Relaxed structures from a DFT study of interstitial H at the intrinsic stacking fault on (111) in InAs (F-43m)

They can include metastable forms, forms that only their symmetry keeps from distorting, and reference structures, such as a clean host or a free molecule. Many lattices were held, and may come from another functional. Learned potentials proposed many of the starting structures, and made any amorphous part.

A periodic cell with the fault and a point defect at one site (96 As, 1 H and 96 In atoms, charge +1), relaxed in r2SCAN:
193
Lattice="13.0058 -7.5089 0 0 15.0178 0 0 0 28.3332" pbc="T T T"
In 10.839 -3.751 -0.001
In 6.505 3.758 0
In 0.001 7.512 -0.002
In 2.169 11.272 0.001
As 6.503 -3.752 2.648
As 0.001 0.002 2.649
As 4.337 0.002 2.648
As 8.672 0.001 2.648
As 2.169 3.756 2.647
As 10.84 3.757 2.647
As 0.001 7.508 2.649
As 4.336 7.508 2.648
As 8.671 7.51 2.648
As 10.839 -3.753 2.65
As 6.504 3.755 2.651
As 2.169 11.267 2.652
In 8.671 -5.004 3.526
In 10.84 -1.251 3.529
In 2.17 -1.248 3.529
In 6.505 -1.249 3.528
In 0.002 2.505 3.529
In 4.336 2.504 3.529
In 8.674 2.504 3.526
In 2.169 6.258 3.53
In 6.504 6.259 3.529
In 10.839 6.259 3.528
In 0.001 10.012 3.525
In 4.337 10.012 3.525
As 8.669 -5.006 6.18
As 2.169 -1.252 6.184
As 6.505 -1.252 6.183
As 10.84 -1.254 6.184
As 0.002 2.502 6.184
As 4.336 2.502 6.184
As 8.675 2.503 6.18
As 2.169 6.255 6.185
As 6.504 6.255 6.184
As 10.839 6.257 6.183
As 0.001 10.007 6.179
As 4.337 10.008 6.179
In 10.836 -6.256 7.056
In 8.673 -2.504 7.06
In 10.84 1.25 7.06
In 2.169 1.251 7.063
In 6.508 1.253 7.055
In 0.002 5.004 7.063
In 4.336 5.004 7.063
In 8.672 5.005 7.061
In 2.17 8.76 7.058
In 6.504 8.758 7.06
In 0.001 12.51 7.053
In 4.337 12.51 7.053
As 10.832 -6.255 9.711
As 8.672 -2.506 9.717
As 2.168 1.242 9.721
As 10.838 1.247 9.716
As 6.51 1.254 9.711
As 0.002 5.004 9.721
As 4.335 5.004 9.721
As 8.67 5.003 9.717
As 13.004 4.993 9.708
As 2.168 8.76 9.715
As 6.504 8.756 9.716
As 4.337 12.502 9.707
In 10.84 -3.755 10.601
In 4.349 -0.013 10.573
In 8.671 -0.004 10.598
In 2.169 3.748 10.594
In 10.836 3.749 10.596
In 6.503 3.754 10.602
In 0.002 7.51 10.596
In 4.335 7.51 10.597
In 8.671 7.505 10.598
In 12.994 7.496 10.574
In 2.168 11.261 10.598
In 6.507 11.258 10.596
As 4.362 -0.023 13.236
As 12.979 7.485 13.237
As 10.838 -3.754 13.272
As 8.668 -0.005 13.265
As 2.167 3.747 13.274
As 10.832 3.747 13.262
As 6.503 3.755 13.273
As 0.004 7.517 13.264
As 4.332 7.517 13.264
As 8.672 7.505 13.265
As 2.168 11.264 13.266
As 6.509 11.256 13.262
In 2.167 1.213 14.023
In 10.833 1.247 14.146
In 6.504 1.251 14.145
In 0.002 5.014 14.124
In 4.332 5.014 14.126
In 12.998 4.99 14.148
In 6.507 8.756 14.146
In 10.836 8.76 14.146
In 4.343 12.5 14.147
In 8.668 -2.504 14.155
In 8.673 5.005 14.155
In 2.167 8.766 14.157
As 2.169 0.867 16.693
As 8.676 -2.501 16.819
As 12.936 -2.453 16.803
As 6.514 1.256 16.813
As 10.811 1.262 16.811
As 8.665 5.007 16.819
As 12.991 4.963 16.815
As 4.403 5.056 16.804
As 2.167 8.759 16.823
As 6.53 8.77 16.811
As 10.827 8.765 16.814
As 4.35 12.469 16.814
H 2.18 2.316 17.18
In 6.525 -3.763 17.718
In 10.813 -3.769 17.743
In 4.441 -0.081 17.748
In 8.672 -0.006 17.719
In 12.976 0.06 17.718
In 6.527 3.74 17.743
In 10.817 3.747 17.718
In 12.902 7.43 17.749
In 8.67 7.501 17.719
In 4.365 7.569 17.718
In 2.168 11.257 17.72
In 2.166 4.33 17.915
As 13.004 -7.507 20.385
As 6.501 -3.746 20.369
As 10.819 -3.736 20.382
As 4.338 0.002 20.383
As 8.668 0.009 20.368
As 6.522 3.773 20.382
As 10.84 3.763 20.368
As 0 7.522 20.371
As 4.335 7.521 20.37
As 8.673 7.518 20.369
As 2.168 11.266 20.368
As 2.167 3.774 20.456
In 12.964 -5.003 21.262
In 6.512 -1.249 21.27
In 10.836 -1.229 21.265
In 4.378 2.506 21.261
In 8.685 2.506 21.267
In 2.168 6.309 21.313
In 6.506 6.279 21.265
In 10.83 6.26 21.271
In -0.001 10.025 21.262
In 4.337 10.024 21.262
In 8.657 10.015 21.268
In 2.169 13.762 21.262
As 8.67 -5 23.915
As 2.168 -1.247 23.91
As 6.504 -1.245 23.916
As 10.837 -1.243 23.912
As 0.001 2.508 23.909
As 4.335 2.508 23.909
As 8.672 2.509 23.914
As 2.168 6.274 23.947
As 6.505 6.266 23.912
As 10.838 6.264 23.917
As -0.001 10.02 23.911
As 4.337 10.02 23.911
In 10.838 -6.251 24.799
In 4.337 -2.497 24.798
In 8.672 -2.497 24.799
In 12.999 -2.498 24.799
In 2.169 1.254 24.795
In 6.505 1.258 24.798
In 10.84 1.259 24.801
In 4.344 5.011 24.799
In 8.671 5.011 24.799
In 2.169 8.784 24.81
In 6.503 8.768 24.801
In 0 12.521 24.798
As 10.84 -6.253 27.448
As 4.336 -2.498 27.447
As 8.672 -2.499 27.448
As 2.168 1.256 27.445
As 6.504 1.256 27.448
As 10.84 1.256 27.45
As 0 5.009 27.448
As 4.338 5.008 27.448
As 8.671 5.01 27.448
As 6.504 8.765 27.45
As 0.002 12.52 27.447
As 2.169 8.768 27.457
In 6.504 -3.749 28.33
In 0.001 0.004 28.33
In 4.337 0.005 28.329
In 8.672 0.004 28.329
In 2.169 3.758 28.328
In 10.84 3.76 28.329
In 4.337 7.512 28.33
In 8.672 7.513 28.329

A periodic cell with the fault and a point defect at one site (96 As, 1 H and 96 In atoms, charge +1), relaxed in r2SCAN:
193
Lattice="13.0058 -7.5089 0 0 15.0178 0 0 0 28.3332" pbc="T T T"
In 10.842 -3.755 -0.003
In 6.501 3.754 -0.001
In 2.169 11.268 -0.003
As 6.502 -3.753 2.643
As 0.001 0.001 2.646
As 4.336 0.001 2.646
As 8.67 0.002 2.643
As 2.168 3.755 2.646
As 10.84 3.756 2.643
As 0 7.509 2.643
As 4.336 7.508 2.643
As 8.672 7.511 2.643
As 10.841 -3.755 2.651
As 6.501 3.754 2.652
As 2.168 11.267 2.651
In 8.67 -5.004 3.52
In 6.504 -1.251 3.521
In 2.169 -1.246 3.527
In 10.837 -1.249 3.52
In 0.004 2.502 3.527
In 4.333 2.502 3.528
In 8.674 2.505 3.52
In 2.169 6.259 3.521
In 6.506 6.26 3.52
In 10.838 6.258 3.52
In 0.001 10.011 3.52
In 4.336 10.01 3.52
As 8.665 -5.002 6.175
As 6.504 -1.251 6.177
As 2.168 -1.247 6.186
As 10.833 -1.247 6.175
As 0.003 2.502 6.186
As 4.334 2.503 6.186
As 8.677 2.507 6.175
As 2.168 6.258 6.177
As 6.509 6.262 6.175
As 10.839 6.258 6.176
As 0.001 10.006 6.175
As 4.336 10.006 6.175
In 10.832 -6.254 7.043
In 13.001 -2.498 7.043
In 6.511 1.255 7.042
In 4.342 5.012 7.043
In 0 12.509 7.043
In 4.337 12.509 7.043
In 8.67 -2.501 7.056
In 2.169 1.253 7.073
In 10.839 1.252 7.059
In 8.673 5.008 7.056
In 2.169 8.76 7.056
In 6.504 8.761 7.059
As 8.669 -2.501 9.715
As 12.99 -2.489 9.7
As 2.169 1.252 9.749
As 6.525 1.26 9.699
As 10.839 1.252 9.717
As 4.353 5.021 9.699
As 8.674 5.008 9.714
As 13.003 4.985 9.699
As 2.168 8.758 9.714
As 6.504 8.761 9.717
As 10.819 8.769 9.699
As 4.339 12.494 9.699
In 4.376 -0.021 10.545
In 2.169 3.801 10.546
In 12.968 7.488 10.547
In 6.509 -3.758 10.604
In 10.835 -3.751 10.593
In 8.678 -0.002 10.604
In 6.508 3.758 10.593
In 10.834 3.752 10.604
In 0 7.516 10.604
In 4.337 7.517 10.604
In 8.666 7.507 10.604
In 2.169 11.26 10.593
As 4.415 -0.044 13.23
As 2.169 3.844 13.23
As 12.933 7.467 13.231
As 6.504 -3.755 13.27
As 10.823 -3.745 13.26
As 8.674 0.002 13.269
As 6.52 3.765 13.259
As 10.839 3.755 13.269
As 0 7.511 13.27
As 4.338 7.511 13.269
As 8.671 7.51 13.269
As 2.167 11.246 13.259
In 2.173 1.253 13.505
In 10.812 -6.229 14.169
In 8.659 -2.495 14.17
In 12.967 -2.493 14.168
In 6.533 1.281 14.168
In 10.839 1.253 14.164
In 4.375 5.017 14.169
In 8.683 5.014 14.17
In 2.168 8.748 14.17
In 6.504 8.761 14.164
In 0.011 12.479 14.169
In 4.325 12.476 14.167
H 2.138 1.26 15.678
As 10.823 -6.248 16.827
As 8.672 -2.502 16.828
As 12.99 -2.492 16.826
As 6.52 1.262 16.825
As 10.838 1.253 16.825
As 4.35 5.017 16.827
As 8.669 5.006 16.829
As 2.168 8.764 16.828
As 6.503 8.761 16.825
As -0.001 12.5 16.827
As 4.336 12.498 16.825
As 2.165 1.254 17.209
In 6.513 -3.761 17.719
In 10.833 -3.75 17.733
In 8.682 -0.003 17.72
In 13.004 0.014 17.719
In 10.829 3.749 17.72
In 6.508 3.759 17.734
In 4.337 7.523 17.72
In 8.66 7.506 17.72
In 2.167 11.26 17.733
In 4.436 -0.056 17.77
In 2.167 3.873 17.776
In 12.905 7.453 17.78
As 6.503 -3.753 20.369
As 10.833 -3.75 20.377
As 4.349 -0.007 20.407
As 8.671 0 20.37
As 2.167 3.774 20.412
As 6.507 3.758 20.379
As 10.837 3.756 20.37
As 0 7.511 20.369
As 4.335 7.511 20.37
As 8.669 7.51 20.37
As 12.99 7.502 20.416
As 2.167 11.26 20.377
In 12.997 -4.998 21.268
In 6.52 -1.26 21.28
In 10.839 -1.245 21.259
In 4.344 2.509 21.267
In 8.674 2.501 21.259
In 13.001 2.503 21.259
In 10.819 6.248 21.283
In 2.167 6.281 21.282
In 6.502 6.264 21.26
In 4.34 10.012 21.259
In 8.667 10.011 21.259
In 2.169 13.757 21.267
As 8.67 -5.005 23.909
As 2.168 -1.251 23.915
As 6.51 -1.254 23.925
As 10.839 -1.249 23.909
As -0.001 2.505 23.915
As 4.336 2.505 23.915
As 8.67 2.503 23.909
As 2.168 6.267 23.926
As 6.502 6.26 23.909
As 10.831 6.255 23.927
As -0.001 10.014 23.909
As 4.336 10.014 23.909
In 10.836 -6.255 24.796
In 4.337 -2.503 24.796
In 8.679 -2.505 24.799
In 2.168 1.253 24.795
In 6.505 1.253 24.796
In 10.838 1.253 24.793
In -0.001 5.009 24.796
In 4.336 5.009 24.796
In 8.663 5.003 24.801
In 2.168 8.771 24.8
In 6.503 8.762 24.793
In 0 12.514 24.795
As 10.839 -6.256 27.447
As 4.336 -2.502 27.447
As 8.675 -2.504 27.449
As 2.168 1.252 27.446
As 6.503 1.253 27.447
As 10.839 1.253 27.444
As 0 5.007 27.447
As 4.336 5.007 27.447
As 2.168 8.766 27.45
As 6.503 8.762 27.444
As 0.001 12.516 27.446
As 8.667 5.005 27.45
In 6.504 -3.753 28.324
In 0.001 0.001 28.325
In 4.336 0.001 28.325
In 8.672 0.001 28.323
In 2.168 3.756 28.325
In 10.839 3.756 28.323
In 0.001 7.511 28.324
In 4.336 7.511 28.323
In 8.671 7.51 28.323

A periodic cell with the fault and a point defect at one site (96 As, 1 H and 96 In atoms, charge +1), relaxed in r2SCAN:
193
Lattice="13.0058 -7.5089 0 0 15.0178 0 0 0 28.3332" pbc="T T T"
In 6.513 -3.757 0.006
In 10.84 -3.75 0.002
In 0.003 0.002 0.002
In 4.34 0.002 0.002
In 2.172 3.759 0.002
In 6.498 3.752 0.006
In 10.84 3.755 0.002
In 0.003 7.52 0.006
In 8.671 7.511 0.002
In 2.171 11.264 0.002
As 8.673 0.001 2.646
As 4.337 7.51 2.646
As 6.508 -3.755 2.656
As 10.84 -3.753 2.653
As 0.002 0.001 2.653
As 4.337 0.002 2.653
As 2.17 3.755 2.653
As 6.501 3.754 2.656
As 10.841 3.756 2.653
As 0.002 7.515 2.656
As 8.673 7.511 2.653
As 2.169 11.265 2.653
In 8.676 -5.006 3.537
In 2.17 -1.25 3.532
In 6.506 -1.25 3.528
In 10.84 -1.249 3.528
In 0.002 2.504 3.532
In 4.335 2.503 3.537
In 8.673 2.503 3.528
In 2.171 6.26 3.528
In 6.504 6.259 3.528
In 10.84 6.259 3.532
In 0.002 10.017 3.537
In 4.338 10.012 3.528
As 8.675 -5.006 6.191
As 2.169 -1.25 6.187
As 10.839 -1.251 6.181
As 6.505 -1.25 6.181
As 0.002 2.503 6.186
As 4.334 2.502 6.191
As 8.673 2.503 6.181
As 2.17 6.258 6.181
As 6.504 6.259 6.181
As 10.84 6.259 6.187
As 0.002 10.016 6.191
As 4.336 10.012 6.181
In 10.843 -6.258 7.069
In 4.339 -2.503 7.056
In 8.671 -2.5 7.059
In 2.166 1.251 7.068
In 6.507 1.253 7.059
In 10.84 1.251 7.059
In 0.002 5.009 7.056
In 4.338 5.008 7.059
In 8.671 5.006 7.056
In 2.17 8.76 7.059
In 6.503 8.762 7.059
In 0.002 12.519 7.069
As 10.841 -6.258 9.727
As 4.341 -2.505 9.711
As 8.668 -2.499 9.714
As 10.838 1.248 9.714
As 2.167 1.251 9.727
As 6.508 1.253 9.714
As 0.001 5.012 9.711
As 4.339 5.01 9.714
As 8.667 5.004 9.711
As 2.17 8.757 9.713
As 6.499 8.762 9.714
As 0.001 12.518 9.727
In 6.507 -3.755 10.599
In 10.838 -3.746 10.585
In 0.001 0.001 10.618
In 4.343 -0.002 10.585
In 8.672 0.001 10.602
In 2.17 3.763 10.585
In 6.502 3.754 10.599
In 10.834 3.751 10.585
In 0.001 7.513 10.599
In 4.336 7.51 10.602
In 8.665 7.507 10.585
In 2.175 11.26 10.585
As 10.837 -3.732 13.25
As 4.356 -0.008 13.249
As 10.822 3.742 13.249
As 2.171 3.777 13.25
As 8.651 7.501 13.25
As 2.186 11.251 13.25
As 6.508 -3.757 13.265
As 0.001 0.001 13.303
As 8.672 0 13.268
As 6.499 3.752 13.265
As 0.001 7.515 13.265
As 4.336 7.509 13.268
In 10.799 -6.234 14.098
In 4.341 -2.506 14.141
In 2.208 1.275 14.097
In 0.001 5.012 14.141
In 8.666 5.003 14.141
In 0.001 12.469 14.097
In 8.667 -2.498 14.155
In 10.837 1.246 14.155
In 6.509 1.253 14.154
In 4.34 5.01 14.155
In 2.17 8.755 14.155
In 6.498 8.762 14.155
As 10.764 -6.212 16.781
As 4.358 -2.513 16.806
As 8.676 -2.501 16.821
As 6.504 1.249 16.82
As 2.246 1.297 16.781
As 10.838 1.255 16.821
As 0.002 5.031 16.807
As 4.334 5.008 16.821
As 8.652 4.995 16.806
As 2.172 8.764 16.82
As 6.506 8.758 16.821
As 0.002 12.428 16.781
In 0.003 0.001 17.048
In 6.522 -3.763 17.715
In 10.858 -3.713 17.714
In 4.364 -0.033 17.713
In 8.673 0.001 17.709
In 6.489 3.746 17.715
In 2.153 3.796 17.714
In 10.798 3.751 17.713
In 0.002 7.53 17.715
In 4.337 7.51 17.709
In 8.647 7.476 17.713
In 2.213 11.26 17.713
H 13.003 -7.495 19.22
As 6.505 -3.753 20.365
As 10.828 -3.743 20.365
As 4.351 0.008 20.363
As 8.672 0.002 20.362
As 10.838 3.741 20.364
As 2.181 3.765 20.364
As 6.504 3.756 20.366
As 0.002 7.511 20.366
As 4.337 7.51 20.362
As 8.658 7.517 20.364
As 2.172 11.25 20.364
As 0.001 0.002 20.751
In 8.667 -5.001 21.265
In 2.27 -1.307 21.319
In 6.516 -1.253 21.259
In 10.838 -1.238 21.259
In 4.343 2.508 21.265
In 8.664 2.497 21.259
In 0.002 2.62 21.323
In 10.74 6.202 21.32
In 2.172 6.271 21.259
In 6.494 6.255 21.259
In 0.002 10.008 21.265
In 4.346 10.006 21.259
As 8.67 -5.002 23.911
As 6.506 -1.25 23.909
As 10.841 -1.247 23.909
As 4.341 2.507 23.911
As 8.672 2.505 23.909
As 2.17 6.261 23.909
As 6.505 6.259 23.909
As 0.003 10.011 23.911
As 4.34 10.014 23.909
As 2.184 -1.257 23.955
As 0.003 2.523 23.958
As 10.826 6.251 23.956
In 10.831 -6.249 24.809
In 4.356 -2.511 24.822
In 8.675 -2.497 24.797
In 2.181 1.26 24.809
In 6.508 1.251 24.797
In 10.837 1.254 24.797
In 0.003 5.032 24.823
In 4.337 5.011 24.797
In 8.655 4.998 24.822
In 2.174 8.763 24.797
In 6.504 8.76 24.797
In 0.003 12.506 24.808
As 8.674 -2.501 27.447
As 6.505 1.253 27.447
As 10.841 1.255 27.447
As 4.337 5.008 27.447
As 2.171 8.763 27.447
As 6.506 8.762 27.447
As 10.84 -6.255 27.456
As 4.345 -2.505 27.466
As 2.171 1.254 27.456
As 0.003 5.016 27.467
As 8.666 5.004 27.466
As 0.003 12.516 27.456
In 8.674 0.002 28.329
In 4.338 7.511 28.329
